Relaxed crystal structures

Co5Cu (Amm2), relaxed in r2SCAN:
{"group": "Amm2", "cell": {"a": 4.032, "b": 2.474, "c": 12.958}, "sites": [["Co", "2a", 0, 0, 0], ["Co", "2a", 0, 0, 0.3302], ["Co", "2a", 0, 0, 0.6657], ["Co", "2b", 0.5, 0, 0.1088], ["Co", "2b", 0.5, 0, 0.7719], ["Cu", "2b", 0.5, 0, 0.441]]}
